Relaxed structures: P63/mmc Os(0001) on F-43m ZnSe(111)A

9 cells of Os(0001) on 4 of ZnSe(111)A, with [2-1-10] along [10-1]; the film is strained by −2.5% and −2.5% in the plane and +1.2% along its normal. The learned potential PET-MAD placed the film on the substrate, for up to three pairs of terminations. DFT then relaxed up to 6 Å on each side of the interface, with the rest of the substrate held and the rest of the film rigid, and the same atoms of each slab alone.

The interface (Os54Se28Zn28), relaxed in r2SCAN+rVV10:
110
Lattice="7.9828 0 0 -3.9914 6.9133 0 0 0 48" pbc="T T F"
Se 3.997 2.266 6.909
Se -1.95 5.787 6.915
Se 1.966 5.786 6.91
Zn 4 0.006 7.888
Zn 2.423 3.704 7.937
Zn 5.571 3.703 7.938
Zn 3.998 6.431 7.937
Se 0.004 0.018 10.311
Se 3.994 0.002 10.338
Se 1.983 3.449 10.31
Se -1.98 3.45 10.314
Zn 2.017 1.144 11.135
Zn 5.972 1.144 11.133
Zn 0.002 4.631 11.134
Zn 3.991 4.611 11.143
Se 1.996 1.152 13.58
Se 5.987 1.152 13.58
Se 0 4.609 13.58
Se 3.991 4.609 13.58
Zn 0 2.304 14.395
Zn 3.991 2.304 14.395
Zn -1.996 5.761 14.395
Zn 1.996 5.761 14.395
Se 0 2.304 16.839
Se 3.991 2.304 16.839
Se -1.996 5.761 16.839
Se 1.996 5.761 16.839
Zn 0 0 17.654
Zn 3.991 0 17.654
Zn -1.996 3.457 17.654
Zn 1.996 3.457 17.654
Se 0 0 20.098
Se 3.991 0 20.098
Se -1.996 3.457 20.098
Se 1.996 3.457 20.098
Zn 1.996 1.152 20.913
Zn 5.987 1.152 20.913
Zn 0 4.609 20.913
Zn 3.991 4.609 20.913
Se 1.996 1.152 23.357
Se 5.987 1.152 23.357
Se 0 4.609 23.357
Se 3.991 4.609 23.357
Zn -0.009 2.297 24.124
Zn 4.001 2.286 24.153
Zn -1.984 5.765 24.229
Zn 1.986 5.775 24.157
Se 4.082 2.177 26.567
Se -0.015 2.297 26.6
Se 1.923 5.916 26.569
Se -1.931 5.804 26.682
Zn 2.017 3.478 26.937
Zn 3.963 0 27.845
Zn 0.146 0.183 27.807
Zn -1.748 3.498 27.81
Se 3.811 4.498 28.493
Os 1.186 1.449 30.314
Os 3.84 1.415 30.299
Os 6.513 1.439 30.314
Os -0.132 3.748 30.319
Os 2.468 3.723 30.323
Os 5.236 3.715 30.282
Os -1.451 6.074 30.29
Os 1.151 6.072 30.309
Os 3.839 6.11 30.293
Os -0.152 2.216 32.428
Os 2.51 2.211 32.431
Os 5.169 2.216 32.421
Os -1.482 4.522 32.421
Os 1.178 4.524 32.433
Os -2.809 6.823 32.418
Os -0.153 6.825 32.389
Os 2.506 6.822 32.422
Os 3.834 4.518 32.454
Os 1.189 1.44 34.595
Os 3.848 1.442 34.605
Os 6.504 1.443 34.588
Os 2.512 3.747 34.599
Os 5.178 3.749 34.588
Os -0.148 3.75 34.588
Os -1.476 6.051 34.605
Os 1.182 6.055 34.604
Os 3.845 6.057 34.593
Os -0.157 2.219 36.816
Os 2.504 2.219 36.816
Os 5.165 2.219 36.816
Os -1.487 4.524 36.816
Os 1.174 4.524 36.816
Os 3.835 4.524 36.816
Os -2.818 6.828 36.816
Os -0.156 6.828 36.816
Os 2.504 6.828 36.816
Os 1.176 1.452 39.019
Os 3.837 1.452 39.019
Os 6.498 1.452 39.019
Os -0.154 3.756 39.019
Os 2.507 3.756 39.019
Os 5.168 3.756 39.019
Os -1.485 6.061 39.019
Os 1.176 6.061 39.019
Os 3.837 6.061 39.019
Os -0.154 2.221 41.135
Os 2.507 2.221 41.135
Os 5.168 2.221 41.135
Os -1.484 4.525 41.135
Os 1.177 4.525 41.135
Os 3.838 4.525 41.135
Os -2.815 6.83 41.135
Os -0.154 6.83 41.135
Os 2.507 6.83 41.135

The strained slab of P63/mmc Os(0001) alone (Os54), relaxed in r2SCAN+rVV10:
54
Lattice="7.9828 0 0 -3.9914 6.9133 0 0 0 24" pbc="T T F"
Os 1.175 1.433 6.584
Os 3.836 1.433 6.584
Os 6.497 1.433 6.584
Os -0.156 3.738 6.584
Os 2.505 3.738 6.584
Os 5.166 3.738 6.584
Os -1.486 6.042 6.584
Os 1.175 6.042 6.584
Os 3.836 6.042 6.584
Os -0.159 2.203 8.691
Os 2.502 2.203 8.691
Os 5.163 2.203 8.691
Os -1.489 4.508 8.691
Os 1.171 4.508 8.691
Os 3.832 4.508 8.691
Os -2.82 6.812 8.691
Os -0.159 6.812 8.691
Os 2.502 6.812 8.691
Os 1.177 1.432 10.87
Os 3.838 1.432 10.87
Os 6.499 1.432 10.87
Os -0.154 3.737 10.87
Os 2.507 3.737 10.87
Os 5.168 3.737 10.87
Os -1.484 6.041 10.87
Os 1.177 6.041 10.87
Os 3.838 6.041 10.87
Os -0.16 2.204 13.089
Os 2.501 2.204 13.089
Os 5.162 2.204 13.089
Os -1.491 4.509 13.089
Os 1.17 4.509 13.089
Os 3.831 4.509 13.089
Os -2.821 6.813 13.089
Os -0.16 6.813 13.089
Os 2.501 6.813 13.089
Os 1.172 1.437 15.293
Os 3.833 1.437 15.293
Os 6.494 1.437 15.293
Os -0.158 3.741 15.293
Os 2.503 3.741 15.293
Os 5.164 3.741 15.293
Os -1.489 6.046 15.293
Os 1.172 6.046 15.293
Os 3.833 6.046 15.293
Os -0.158 2.206 17.408
Os 2.503 2.206 17.408
Os 5.164 2.206 17.408
Os -1.488 4.51 17.408
Os 1.173 4.51 17.408
Os 3.834 4.51 17.408
Os -2.819 6.815 17.408
Os -0.158 6.815 17.408
Os 2.503 6.815 17.408

The interface (Os54Se28Zn28), relaxed in r2SCAN+rVV10:
110
Lattice="7.9828 0 0 -3.9914 6.9133 0 0 0 48" pbc="T T F"
Zn 5.972 1.14 6.921
Se -1.987 5.759 7.587
Se -0.062 2.266 7.685
Se 4.044 2.282 7.714
Se 2.007 5.814 7.719
Zn 1.977 3.442 8.451
Zn -1.993 3.614 8.635
Zn -3.844 6.835 8.637
Zn -0.131 6.833 8.64
Se 1.993 3.455 10.931
Se -1.996 3.461 11.06
Se -3.987 6.91 11.062
Se -0.004 6.912 11.066
Zn 1.996 1.152 11.835
Zn 5.987 1.152 11.835
Zn 0 4.609 11.835
Zn 3.991 4.609 11.835
Se 1.996 1.152 14.279
Se 5.987 1.152 14.279
Se 0 4.609 14.279
Se 3.991 4.609 14.279
Zn 0 2.304 15.093
Zn 3.991 2.304 15.093
Zn -1.996 5.761 15.093
Zn 1.996 5.761 15.093
Se 0 2.304 17.538
Se 3.991 2.304 17.538
Se -1.996 5.761 17.538
Se 1.996 5.761 17.538
Zn 0 0 18.352
Zn 3.991 0 18.352
Zn -1.996 3.457 18.352
Zn 1.996 3.457 18.352
Se 0 0 20.797
Se 3.991 0 20.797
Se -1.996 3.457 20.797
Se 1.996 3.457 20.797
Zn 1.996 1.152 21.611
Zn 5.987 1.152 21.611
Zn 0 4.609 21.611
Zn 3.991 4.609 21.611
Se 6.006 1.138 24.043
Se 1.965 1.134 24.053
Se -0.011 4.613 24.102
Se 3.989 4.641 24.054
Zn 3.989 2.303 24.702
Zn -0.007 2.303 24.922
Zn 1.991 5.764 24.926
Zn -2.002 5.762 24.95
Se 3.96 2.316 27.117
Se -0.017 2.097 27.385
Se 2.156 5.866 27.392
Se -2.195 5.867 27.455
Zn -1.964 3.463 27.912
Zn 1.901 3.5 27.931
Zn -0.001 6.876 27.91
Os -1.305 2.278 30.217
Os 1.344 2.278 30.225
Os 4.007 2.279 30.171
Os -2.634 4.584 30.222
Os 2.676 4.585 30.226
Os -1.312 6.876 30.219
Os 1.352 6.878 30.216
Os 0.025 4.577 30.252
Os -3.966 6.881 30.272
Os 4.01 0.739 32.29
Os 6.675 0.738 32.347
Os 0.015 3.045 32.333
Os 2.679 3.045 32.291
Os 5.341 3.045 32.291
Os -1.312 5.349 32.342
Os 1.348 5.352 32.334
Os 1.345 0.735 32.36
Os 4.012 5.356 32.362
Os -1.307 2.271 34.508
Os 1.363 2.271 34.51
Os 4.019 2.271 34.508
Os -2.634 4.57 34.509
Os 0.029 4.575 34.508
Os 2.691 4.572 34.51
Os -3.965 6.881 34.516
Os -1.298 6.884 34.508
Os 1.356 6.884 34.508
Os 1.343 0.744 36.729
Os 4.004 0.744 36.729
Os 6.665 0.744 36.729
Os 0.013 3.048 36.729
Os 2.674 3.048 36.729
Os 5.334 3.048 36.729
Os -1.318 5.353 36.729
Os 1.343 5.353 36.729
Os 4.004 5.353 36.729
Os -1.316 2.281 38.932
Os 1.345 2.281 38.932
Os 4.006 2.281 38.932
Os -2.646 4.585 38.932
Os 0.015 4.585 38.932
Os 2.676 4.585 38.932
Os -3.977 6.89 38.932
Os -1.316 6.89 38.932
Os 1.345 6.89 38.932
Os 1.346 0.745 41.047
Os 4.007 0.745 41.047
Os 6.668 0.745 41.047
Os 0.015 3.05 41.047
Os 2.676 3.05 41.047
Os 5.337 3.05 41.047
Os -1.315 5.354 41.047
Os 1.346 5.354 41.047
Os 4.007 5.354 41.047
